Relaxed structures: Cmcm Pd3Te2(010) on F-43m NbFeSb(110)

3 cells of Pd3Te2(010) on 4 of NbFeSb(110), with [001] along [1-10]; the film is strained by +4.9% and +1.7% in the plane and −3.8% along its normal. The learned potential PET-MAD placed the film on the substrate, for up to three pairs of terminations. DFT then relaxed up to 6 Å on each side of the interface, with the rest of the substrate held and the rest of the film rigid, and the same atoms of each slab alone.

The interface (44 Fe, 44 Nb, 36 Pd, 44 Sb and 24 Te atoms), relaxed in r2SCAN+rVV10:
192
Lattice="8.3583 0 0 0 11.8205 0 0 0 48" pbc="T T F"
Sb 4.176 3.039 7.372
Sb 8.355 3.039 7.372
Sb 4.176 8.949 7.372
Sb 8.355 8.949 7.372
Nb 4.178 0.054 7.664
Nb 8.357 0.054 7.664
Fe 2.092 1.48 7.725
Fe 6.271 1.48 7.725
Nb 4.178 5.965 7.664
Nb 8.357 5.965 7.664
Fe 2.092 7.39 7.725
Fe 6.271 7.39 7.725
Nb 2.09 2.962 9.566
Nb 6.269 2.962 9.566
Fe 0 4.489 9.632
Fe 4.179 4.489 9.632
Nb 2.09 8.872 9.566
Nb 6.269 8.872 9.566
Fe 0 10.399 9.632
Fe 4.179 10.399 9.632
Sb 2.09 0.003 9.702
Sb 6.269 0.003 9.702
Sb 2.09 5.913 9.702
Sb 6.269 5.913 9.702
Sb -0.001 2.97 11.703
Sb 4.178 2.97 11.703
Sb -0.001 8.88 11.703
Sb 4.178 8.88 11.703
Nb 0.001 0.015 11.761
Nb 4.18 0.015 11.761
Fe 2.089 1.488 11.77
Fe 6.269 1.488 11.77
Nb 0.001 5.925 11.761
Nb 4.18 5.925 11.761
Fe 2.089 7.399 11.77
Fe 6.269 7.399 11.77
Sb 2.09 0 13.825
Sb 6.269 0 13.825
Nb 2.09 2.955 13.825
Nb 6.269 2.955 13.825
Fe 0 4.433 13.825
Fe 4.179 4.433 13.825
Sb 2.09 5.91 13.825
Sb 6.269 5.91 13.825
Nb 2.09 8.865 13.825
Nb 6.269 8.865 13.825
Fe 0 10.343 13.825
Fe 4.179 10.343 13.825
Nb 0 0 15.915
Nb 4.179 0 15.915
Fe 2.09 1.478 15.915
Fe 6.269 1.478 15.915
Sb 0 2.955 15.915
Sb 4.179 2.955 15.915
Nb 0 5.91 15.915
Nb 4.179 5.91 15.915
Fe 2.09 7.388 15.915
Fe 6.269 7.388 15.915
Sb 0 8.865 15.915
Sb 4.179 8.865 15.915
Sb 2.09 0 18.004
Sb 6.269 0 18.004
Nb 2.09 2.955 18.004
Nb 6.269 2.955 18.004
Fe 0 4.433 18.004
Fe 4.179 4.433 18.004
Sb 2.09 5.91 18.004
Sb 6.269 5.91 18.004
Nb 2.09 8.865 18.004
Nb 6.269 8.865 18.004
Fe 0 10.343 18.004
Fe 4.179 10.343 18.004
Nb 0 0 20.094
Nb 4.179 0 20.094
Fe 2.09 1.478 20.094
Fe 6.269 1.478 20.094
Sb 0 2.955 20.094
Sb 4.179 2.955 20.094
Nb 0 5.91 20.094
Nb 4.179 5.91 20.094
Fe 2.09 7.388 20.094
Fe 6.269 7.388 20.094
Sb 0 8.865 20.094
Sb 4.179 8.865 20.094
Sb 2.09 0 22.183
Sb 6.269 0 22.183
Nb 2.09 2.955 22.183
Nb 6.269 2.955 22.183
Fe 0 4.433 22.183
Fe 4.179 4.433 22.183
Sb 2.09 5.91 22.183
Sb 6.269 5.91 22.183
Nb 2.09 8.865 22.183
Nb 6.269 8.865 22.183
Fe 0 10.343 22.183
Fe 4.179 10.343 22.183
Fe 2.099 1.474 24.27
Fe 6.268 1.473 24.262
Sb 0.009 2.953 24.265
Sb 4.188 2.955 24.26
Nb 0.013 5.904 24.287
Nb 4.201 5.901 24.285
Fe 2.084 7.378 24.292
Fe 6.252 7.372 24.299
Sb 4.16 8.856 24.264
Sb 8.339 8.855 24.275
Nb 4.17 11.816 24.254
Nb 8.354 11.818 24.259
Nb 2.131 2.944 26.344
Nb 6.274 2.943 26.339
Fe 8.338 10.348 26.346
Sb 2.084 11.789 26.338
Sb 6.238 11.786 26.319
Fe 0.051 4.435 26.365
Fe 4.218 4.418 26.392
Sb 2.159 5.898 26.383
Sb 6.312 5.897 26.415
Nb 2.055 8.842 26.377
Nb 6.188 8.842 26.38
Fe 4.158 10.322 26.362
Fe 6.293 1.416 28.338
Sb 0.033 2.858 28.308
Nb 8.312 0 28.42
Fe 2.14 1.382 28.396
Sb 4.194 2.886 28.411
Sb 8.243 8.866 28.359
Nb 4.165 0.011 28.493
Nb 0.151 5.903 28.462
Nb 4.271 5.944 28.542
Fe 2.036 7.312 28.521
Fe 6.155 7.342 28.539
Sb 4.054 8.921 28.469
Te 1.94 0.157 30.626
Te 6.157 0.264 30.625
Pd 8.133 10.261 30.599
Pd 7.382 2.672 30.683
Te 1.155 4.386 30.755
Pd 7.357 6.115 30.791
Pd 4.018 10.295 30.826
Te 5.14 4.428 30.897
Te 1.115 7.903 30.944
Pd 3.211 2.437 30.976
Te 5.448 7.943 31.009
Pd 3.199 6.326 31.115
Pd 6.258 9.929 32.739
Pd 0.785 2.03 32.795
Pd 6.056 1.95 33.002
Pd 0.755 6.008 32.978
Pd 0.832 9.846 33.144
Pd 5.984 5.948 33.194
Te 3.495 10.012 33.557
Te 3.425 2.074 33.662
Te 3.354 6.017 33.864
Te 7.707 0.056 33.962
Te 7.601 3.925 33.952
Te 7.539 7.94 34.02
Pd 2.011 0.104 34.86
Pd 4.922 3.943 34.928
Pd 1.873 3.984 34.888
Pd 4.866 8.067 34.876
Pd 5.023 11.802 34.884
Pd 1.84 7.925 34.985
Pd 7.602 0.034 36.559
Pd 7.602 3.975 36.559
Pd 7.602 7.915 36.559
Te 1.304 2.014 36.963
Te 5.548 1.999 36.958
Te 5.548 5.939 36.958
Te 1.304 5.954 36.963
Te 1.304 9.894 36.963
Te 5.548 9.879 36.958
Pd 3.421 0.041 37.314
Pd 3.421 3.982 37.314
Pd 3.421 7.922 37.314
Pd 0.688 0.033 38.944
Pd 6.129 0.032 38.935
Pd 0.688 3.973 38.944
Pd 6.129 3.972 38.935
Pd 0.688 7.914 38.944
Pd 6.129 7.912 38.935
Te 3.418 0.036 39.951
Te 3.418 3.977 39.951
Te 3.418 7.917 39.951
Te 7.596 2.002 40.281
Te 7.596 5.942 40.281
Te 7.596 9.882 40.281
Pd 1.899 2.008 40.625
Pd 4.938 2.004 40.626
Pd 1.899 5.948 40.625
Pd 4.938 5.944 40.626
Pd 1.899 9.888 40.625
Pd 4.938 9.884 40.626

The strained slab of Cmcm Pd3Te2(010) alone (36 Pd and 24 Te atoms), relaxed in r2SCAN+rVV10:
60
Lattice="8.3583 0 0 0 11.8205 0 0 0 24" pbc="T T F"
Te 5.975 0.224 6.636
Pd 7.663 2.151 7.273
Pd 7.639 10.124 7.332
Pd 7.651 6.066 7.425
Te 5.828 8.048 7.435
Te 1.125 8.073 7.426
Te 1.198 0.25 7.496
Te 1.211 4.019 7.509
Te 5.683 3.982 7.546
Pd 3.407 2.498 8.024
Pd 3.472 7.814 8.638
Pd 4.671 0.144 8.854
Pd 1.068 6.002 9.483
Pd 5.911 5.979 9.509
Pd 0.902 9.955 9.518
Pd 0.951 2.085 9.553
Pd 6.207 2.252 9.619
Pd 6.157 9.803 9.614
Te 3.457 9.967 10.314
Te 3.491 2.006 10.554
Te 3.473 6.005 10.584
Te 7.587 0.107 10.652
Te 7.684 4.141 10.678
Te 7.671 7.906 10.679
Pd 1.832 0.033 11.622
Pd 1.908 4.016 11.617
Pd 4.974 4.029 11.637
Pd 1.924 7.986 11.627
Pd 4.926 8.007 11.626
Pd 4.949 11.775 11.648
Pd 7.625 0.08 13.276
Pd 7.625 4.02 13.276
Pd 7.625 7.96 13.276
Te 5.571 2.045 13.675
Te 1.328 2.059 13.68
Te 1.328 6 13.68
Te 5.571 5.985 13.675
Te 1.328 9.94 13.68
Te 5.571 9.925 13.675
Pd 3.444 0.087 14.03
Pd 3.444 4.027 14.03
Pd 3.444 7.968 14.03
Pd 0.711 0.079 15.66
Pd 6.152 0.078 15.652
Pd 0.711 4.019 15.66
Pd 6.152 4.018 15.652
Pd 0.711 7.959 15.66
Pd 6.152 7.958 15.652
Te 3.441 0.082 16.667
Te 3.441 4.022 16.667
Te 3.441 7.962 16.667
Te 7.619 2.048 16.997
Te 7.619 5.988 16.997
Te 7.619 9.928 16.997
Pd 4.961 2.05 17.343
Pd 1.922 2.054 17.341
Pd 1.922 5.994 17.341
Pd 4.961 5.99 17.343
Pd 1.922 9.934 17.341
Pd 4.961 9.93 17.343

The interface (44 Fe, 44 Nb, 36 Pd, 44 Sb and 24 Te atoms), relaxed in r2SCAN+rVV10:
192
Lattice="8.3583 0 0 0 11.8205 0 0 0 48" pbc="T T F"
Sb 4.176 3.039 7.254
Sb 8.355 3.039 7.254
Sb 4.176 8.949 7.254
Sb 8.355 8.949 7.254
Nb 4.178 0.054 7.545
Nb 8.357 0.054 7.545
Nb 4.178 5.965 7.545
Nb 8.357 5.965 7.545
Fe 2.092 1.48 7.607
Fe 6.271 1.48 7.607
Fe 2.092 7.39 7.607
Fe 6.271 7.39 7.607
Nb 2.09 2.962 9.448
Nb 6.269 2.962 9.448
Nb 2.09 8.872 9.448
Nb 6.269 8.872 9.448
Fe 0 4.489 9.514
Fe 4.179 4.489 9.514
Fe 0 10.399 9.514
Fe 4.179 10.399 9.514
Sb 2.09 0.003 9.583
Sb 6.269 0.003 9.583
Sb 2.09 5.913 9.583
Sb 6.269 5.913 9.583
Nb 0.001 0.015 11.643
Nb 4.18 0.015 11.643
Sb -0.001 2.97 11.585
Sb 4.178 2.97 11.585
Nb 0.001 5.925 11.643
Nb 4.18 5.925 11.643
Sb -0.001 8.88 11.585
Sb 4.178 8.88 11.585
Fe 2.089 1.488 11.651
Fe 6.269 1.488 11.651
Fe 2.089 7.399 11.651
Fe 6.269 7.399 11.651
Sb 2.09 0 13.707
Sb 6.269 0 13.707
Nb 2.09 2.955 13.707
Nb 6.269 2.955 13.707
Fe 0 4.433 13.707
Fe 4.179 4.433 13.707
Sb 2.09 5.91 13.707
Sb 6.269 5.91 13.707
Nb 2.09 8.865 13.707
Nb 6.269 8.865 13.707
Fe 0 10.343 13.707
Fe 4.179 10.343 13.707
Nb 0 0 15.796
Nb 4.179 0 15.796
Fe 2.09 1.478 15.796
Fe 6.269 1.478 15.796
Sb 0 2.955 15.796
Sb 4.179 2.955 15.796
Nb 0 5.91 15.796
Nb 4.179 5.91 15.796
Fe 2.09 7.388 15.796
Fe 6.269 7.388 15.796
Sb 0 8.865 15.796
Sb 4.179 8.865 15.796
Sb 2.09 0 17.886
Sb 6.269 0 17.886
Nb 2.09 2.955 17.886
Nb 6.269 2.955 17.886
Fe 0 4.433 17.886
Fe 4.179 4.433 17.886
Sb 2.09 5.91 17.886
Sb 6.269 5.91 17.886
Nb 2.09 8.865 17.886
Nb 6.269 8.865 17.886
Fe 0 10.343 17.886
Fe 4.179 10.343 17.886
Nb 0 0 19.975
Nb 4.179 0 19.975
Fe 2.09 1.478 19.975
Fe 6.269 1.478 19.975
Sb 0 2.955 19.975
Sb 4.179 2.955 19.975
Nb 0 5.91 19.975
Nb 4.179 5.91 19.975
Fe 2.09 7.388 19.975
Fe 6.269 7.388 19.975
Sb 0 8.865 19.975
Sb 4.179 8.865 19.975
Sb 2.09 0 22.065
Sb 6.269 0 22.065
Nb 2.09 2.955 22.065
Nb 6.269 2.955 22.065
Fe 0 4.433 22.065
Fe 4.179 4.433 22.065
Sb 2.09 5.91 22.065
Sb 6.269 5.91 22.065
Nb 2.09 8.865 22.065
Nb 6.269 8.865 22.065
Fe 0 10.343 22.065
Fe 4.179 10.343 22.065
Nb 4.159 0.005 24.15
Fe 6.266 1.488 24.138
Nb 4.185 5.916 24.141
Nb 8.348 5.914 24.141
Fe 2.088 7.39 24.138
Sb 8.354 8.871 24.148
Nb 0.015 0.008 24.157
Fe 2.091 1.468 24.188
Sb 0.011 2.959 24.163
Sb 4.167 2.96 24.162
Fe 6.266 7.382 24.165
Sb 4.179 8.872 24.159
Nb 6.264 2.954 26.224
Sb 2.087 5.895 26.184
Sb 6.263 5.895 26.247
Nb 2.07 8.877 26.229
Fe 0.001 10.359 26.249
Sb 6.244 11.795 26.182
Sb 2.106 0.001 26.312
Nb 2.093 2.937 26.312
Fe 0.01 4.446 26.265
Fe 4.161 4.439 26.276
Nb 6.28 8.863 26.252
Fe 4.171 10.348 26.265
Fe 6.264 1.437 28.192
Fe 2.072 7.332 28.224
Nb 8.286 0.048 28.285
Sb 4.204 2.941 28.349
Sb 8.335 2.964 28.328
Nb 0.05 5.948 28.3
Nb 4.112 5.92 28.314
Fe 6.272 7.34 28.319
Sb 4.151 8.801 28.267
Sb 0.016 8.853 28.335
Nb 4.234 0.017 28.4
Fe 2.099 1.426 28.47
Pd 7.3 10.251 30.229
Te 6.257 5.819 30.369
Pd 4.647 9.991 30.448
Pd 0.146 4.477 30.524
Te 6.409 1.119 30.607
Pd 4.021 4.434 30.551
Te 2.085 6.416 30.588
Pd 0.746 0.311 30.869
Pd 3.443 0.462 31.002
Te 2.055 2.673 31.074
Te 2.15 9.966 31.435
Te 6.212 8.68 32.192
Pd 4.79 2.414 32.368
Pd 7.879 2.484 32.371
Pd 4.488 6.471 32.396
Pd 8.049 6.505 32.418
Pd 5.741 11.447 32.602
Pd 8.267 10.332 32.87
Pd 2.123 2.463 33.909
Pd 2.131 6.059 33.992
Te 4.265 4.314 34.119
Pd 2.319 10.14 34.088
Te 8.311 4.392 34.173
Te 3.994 0.505 34.369
Te 0.037 0.685 34.379
Te 0.282 8.136 34.511
Te 4.008 8.073 34.497
Pd 6.248 2.305 34.757
Pd 6.302 6.464 34.768
Pd 6.246 9.596 34.78
Pd 3.777 2.33 36.43
Pd 0.682 2.351 36.43
Pd 0.682 6.292 36.43
Pd 3.777 6.27 36.43
Pd 0.682 10.232 36.43
Pd 3.777 10.211 36.43
Te 6.406 2.344 37.396
Te 6.406 6.284 37.396
Te 6.406 10.225 37.396
Te 2.226 0.37 37.497
Te 2.226 4.31 37.497
Te 2.226 8.25 37.497
Pd 4.769 0.374 38.524
Pd 8.032 0.378 38.517
Pd 4.769 4.315 38.524
Pd 8.032 4.318 38.517
Pd 4.769 8.255 38.524
Pd 8.032 8.258 38.517
Pd 2.224 0.364 40.083
Pd 2.224 4.304 40.083
Pd 2.224 8.244 40.083
Te 0.091 2.344 40.52
Te 4.369 2.344 40.529
Te 0.091 6.284 40.52
Te 4.369 6.284 40.529
Te 0.091 10.224 40.52
Te 4.369 10.224 40.529
Pd 6.407 0.371 40.7
Pd 6.407 4.311 40.7
Pd 6.407 8.252 40.7

The strained slab of Cmcm Pd3Te2(010) alone (36 Pd and 24 Te atoms), relaxed in r2SCAN+rVV10:
60
Lattice="8.3583 0 0 0 11.8205 0 0 0 24" pbc="T T F"
Pd 7.411 10.904 6.59
Te 6.234 1.355 7.107
Te 1.654 10.422 7.08
Te 6.291 5.142 7.471
Te 6.081 8.919 7.656
Te 2.033 2.552 7.825
Te 2.251 6.829 7.945
Pd 3.718 4.603 8.139
Pd 0.217 0.731 8.502
Pd 2.905 0.137 8.707
Pd 3.459 9.212 8.667
Pd 7.27 3.11 8.772
Pd 7.781 6.963 8.761
Pd 4.937 6.88 8.933
Pd 5.616 11.291 8.872
Pd 4.652 2.257 9.046
Pd 8.204 9.844 9.027
Pd 1.121 4.709 9.069
Pd 2.159 2.424 10.567
Pd 2.322 6.633 10.624
Pd 1.978 10.274 10.751
Te 4.143 4.4 10.934
Te 4.212 0.371 11.065
Te 8.349 0.44 11.101
Te 0.106 8.232 11.059
Te 4.4 8.405 11.126
Te 8.035 4.266 11.165
Pd 6.191 2.29 11.427
Pd 6.291 6.366 11.386
Pd 6.434 10.32 11.372
Pd 0.544 2.396 13.066
Pd 3.638 2.375 13.066
Pd 0.544 6.337 13.066
Pd 3.638 6.316 13.066
Pd 0.544 10.277 13.066
Pd 3.638 10.256 13.066
Te 6.267 2.389 14.032
Te 6.267 6.33 14.032
Te 6.267 10.27 14.032
Te 2.087 0.415 14.133
Te 2.087 4.355 14.133
Te 2.087 8.295 14.133
Pd 4.631 0.42 15.159
Pd 7.893 0.423 15.152
Pd 4.631 4.36 15.159
Pd 7.893 4.363 15.152
Pd 4.631 8.3 15.159
Pd 7.893 8.303 15.152
Pd 2.086 0.409 16.718
Pd 2.086 4.349 16.718
Pd 2.086 8.29 16.718
Te 4.23 2.389 17.164
Te 8.311 2.389 17.156
Te 4.23 6.329 17.164
Te 8.311 6.329 17.156
Te 4.23 10.269 17.164
Te 8.311 10.269 17.156
Pd 6.268 0.416 17.336
Pd 6.268 4.357 17.336
Pd 6.268 8.297 17.336

The interface (44 Fe, 44 Nb, 36 Pd, 44 Sb and 24 Te atoms), relaxed in r2SCAN+rVV10:
192
Lattice="8.3583 0 0 0 11.8205 0 0 0 48" pbc="T T F"
Sb 4.176 3.039 6.621
Sb 8.355 3.039 6.621
Sb 4.176 8.949 6.621
Sb 8.355 8.949 6.621
Nb 4.178 0.054 6.913
Nb 8.357 0.054 6.913
Nb 4.178 5.965 6.913
Nb 8.357 5.965 6.913
Fe 2.092 1.48 6.974
Fe 6.271 1.48 6.974
Fe 2.092 7.39 6.974
Fe 6.271 7.39 6.974
Nb 2.09 2.962 8.815
Nb 6.269 2.962 8.815
Nb 2.09 8.872 8.815
Nb 6.269 8.872 8.815
Fe 0 4.489 8.881
Fe 4.179 4.489 8.881
Fe 0 10.399 8.881
Fe 4.179 10.399 8.881
Sb 2.09 0.003 8.95
Sb 6.269 0.003 8.95
Sb 2.09 5.913 8.95
Sb 6.269 5.913 8.95
Nb 0.001 0.015 11.01
Nb 4.18 0.015 11.01
Fe 2.089 1.488 11.018
Fe 6.269 1.488 11.018
Sb -0.001 2.97 10.952
Sb 4.178 2.97 10.952
Nb 0.001 5.925 11.01
Nb 4.18 5.925 11.01
Fe 2.089 7.399 11.018
Fe 6.269 7.399 11.018
Sb -0.001 8.88 10.952
Sb 4.178 8.88 10.952
Sb 2.09 0 13.074
Sb 6.269 0 13.074
Nb 2.09 2.955 13.074
Nb 6.269 2.955 13.074
Fe 0 4.433 13.074
Fe 4.179 4.433 13.074
Sb 2.09 5.91 13.074
Sb 6.269 5.91 13.074
Nb 2.09 8.865 13.074
Nb 6.269 8.865 13.074
Fe 0 10.343 13.074
Fe 4.179 10.343 13.074
Nb 0 0 15.163
Nb 4.179 0 15.163
Fe 2.09 1.478 15.163
Fe 6.269 1.478 15.163
Sb 0 2.955 15.163
Sb 4.179 2.955 15.163
Nb 0 5.91 15.163
Nb 4.179 5.91 15.163
Fe 2.09 7.388 15.163
Fe 6.269 7.388 15.163
Sb 0 8.865 15.163
Sb 4.179 8.865 15.163
Sb 2.09 0 17.253
Sb 6.269 0 17.253
Nb 2.09 2.955 17.253
Nb 6.269 2.955 17.253
Fe 0 4.433 17.253
Fe 4.179 4.433 17.253
Sb 2.09 5.91 17.253
Sb 6.269 5.91 17.253
Nb 2.09 8.865 17.253
Nb 6.269 8.865 17.253
Fe 0 10.343 17.253
Fe 4.179 10.343 17.253
Nb 0 0 19.343
Nb 4.179 0 19.343
Fe 2.09 1.478 19.343
Fe 6.269 1.478 19.343
Sb 0 2.955 19.343
Sb 4.179 2.955 19.343
Nb 0 5.91 19.343
Nb 4.179 5.91 19.343
Fe 2.09 7.388 19.343
Fe 6.269 7.388 19.343
Sb 0 8.865 19.343
Sb 4.179 8.865 19.343
Sb 2.09 0 21.432
Sb 6.269 0 21.432
Nb 2.09 2.955 21.432
Nb 6.269 2.955 21.432
Fe 0 4.433 21.432
Fe 4.179 4.433 21.432
Sb 2.09 5.91 21.432
Sb 6.269 5.91 21.432
Nb 2.09 8.865 21.432
Nb 6.269 8.865 21.432
Fe 0 10.343 21.432
Fe 4.179 10.343 21.432
Fe 2.078 1.473 23.51
Fe 6.272 1.476 23.529
Sb 4.167 2.951 23.531
Sb 8.356 2.959 23.529
Nb 0.001 5.912 23.523
Nb 4.175 5.902 23.517
Fe 2.09 7.373 23.538
Fe 6.278 7.379 23.524
Sb 0.012 8.859 23.528
Sb 4.182 8.851 23.519
Nb 0.003 11.815 23.499
Nb 4.188 11.817 23.508
Sb 2.078 11.798 25.55
Nb 2.053 2.937 25.64
Nb 6.259 2.93 25.624
Fe 4.185 4.438 25.622
Fe 8.331 4.45 25.646
Sb 2.094 5.891 25.617
Sb 6.247 5.898 25.593
Nb 6.291 8.843 25.629
Fe 0.029 10.305 25.637
Fe 4.182 10.345 25.569
Sb 6.319 11.787 25.584
Nb 2.105 8.843 25.658
Nb 4.203 0.024 27.562
Fe 2.008 1.457 27.596
Fe 6.207 1.317 27.733
Sb 4.187 2.977 27.702
Nb 4.237 5.941 27.732
Nb 8.285 5.884 27.664
Fe 2.152 7.294 27.748
Fe 6.259 7.354 27.666
Sb 4.238 8.921 27.708
Nb 0.052 11.819 27.714
Sb 8.237 2.961 27.795
Sb 0.008 8.812 27.764
Pd 6.164 10.475 28.849
Te 2.005 5.112 29.439
Te 2.439 0.048 29.648
Pd 7.266 0.886 30.03
Pd 4.606 1.782 30.019
Pd 1.29 2.434 30.04
Pd 0.432 10.183 29.981
Te 2.495 8.28 30.172
Pd 4.283 6.052 30.532
Te 5.379 3.877 31.584
Pd 6.979 6.165 31.575
Pd 6.516 10.499 31.681
Pd 1.575 6.342 31.819
Te 5.199 8.141 31.88
Te 0.004 8.459 32.083
Te 0.535 3.968 32.209
Te 4.645 0.426 32.335
Te 0.138 0.515 32.355
Pd 2.548 2.091 32.476
Pd 2.355 10.873 32.516
Pd 3.379 4.662 33.172
Pd 5.293 6.404 34.009
Pd 4.94 10.117 34.048
Pd 5.09 2.448 34.088
Pd 8.044 10.26 34.142
Pd 7.974 2.405 34.197
Pd 8.196 6.343 34.199
Te 2.405 2.411 35.084
Te 2.405 6.351 35.084
Te 2.405 10.292 35.084
Te 6.584 0.437 35.257
Te 6.584 4.377 35.257
Te 6.584 8.317 35.257
Pd 0.861 0.441 36.192
Pd 3.948 0.443 36.196
Pd 0.861 4.382 36.192
Pd 3.948 4.383 36.196
Pd 0.861 8.322 36.192
Pd 3.948 8.323 36.196
Pd 6.587 0.445 37.773
Pd 6.587 4.385 37.773
Pd 6.587 8.325 37.773
Te 0.462 2.407 38.407
Te 4.347 2.407 38.412
Te 0.462 6.347 38.407
Te 4.347 6.348 38.412
Te 0.462 10.287 38.407
Te 4.347 10.288 38.412
Pd 2.401 0.438 38.617
Pd 2.401 4.378 38.617
Pd 2.401 8.319 38.617
Pd 5.184 0.434 40.088
Pd 8.002 0.435 40.086
Pd 5.184 4.374 40.088
Pd 8.002 4.376 40.086
Pd 5.184 8.314 40.088
Pd 8.002 8.316 40.086
Te 6.591 2.406 41.372
Te 6.591 6.346 41.372
Te 6.591 10.287 41.372

The strained slab of Cmcm Pd3Te2(010) alone (36 Pd and 24 Te atoms), relaxed in r2SCAN+rVV10:
60
Lattice="8.3583 0 0 0 11.8205 0 0 0 25.6" pbc="T T F"
Te 2.493 8.314 6.599
Te 2.489 0.425 6.727
Te 2.486 4.338 6.701
Pd 1.065 6.347 7.814
Pd 3.92 6.343 7.81
Pd 1.053 10.226 7.875
Pd 3.936 10.228 7.87
Pd 1.113 2.391 8.065
Pd 3.869 2.393 8.061
Pd 6.672 2.455 9.328
Pd 6.668 6.353 9.337
Pd 6.667 10.096 9.358
Te 0.097 0.375 9.495
Te 4.891 0.379 9.486
Te 0.206 4.445 9.545
Te 4.778 4.442 9.544
Te 0.293 8.235 9.621
Te 4.686 8.233 9.617
Pd 2.496 6.241 10.166
Pd 2.499 10.137 10.199
Pd 2.498 1.105 10.416
Pd 5.106 2.291 11.796
Pd 8.21 2.29 11.806
Pd 5.142 10.144 11.848
Pd 5.125 6.247 11.864
Pd 8.189 6.245 11.868
Pd 8.173 10.145 11.855
Te 2.481 2.292 12.719
Te 2.481 6.232 12.719
Te 2.481 10.172 12.719
Te 6.659 0.317 12.892
Te 6.659 4.257 12.892
Te 6.659 8.197 12.892
Pd 0.937 0.322 13.827
Pd 4.023 0.323 13.831
Pd 0.937 4.262 13.827
Pd 4.023 4.263 13.831
Pd 0.937 8.202 13.827
Pd 4.023 8.204 13.831
Pd 6.662 0.325 15.408
Pd 6.662 4.265 15.408
Pd 6.662 8.206 15.408
Te 0.537 2.287 16.042
Te 4.422 2.288 16.047
Te 0.537 6.228 16.042
Te 4.422 6.228 16.047
Te 0.537 10.168 16.042
Te 4.422 10.168 16.047
Pd 2.476 0.319 16.252
Pd 2.476 4.259 16.252
Pd 2.476 8.199 16.252
Pd 5.259 0.314 17.723
Pd 8.077 0.316 17.721
Pd 5.259 4.254 17.723
Pd 8.077 4.256 17.721
Pd 5.259 8.194 17.723
Pd 8.077 8.196 17.721
Te 6.666 2.287 19.007
Te 6.666 6.227 19.007
Te 6.666 10.167 19.007
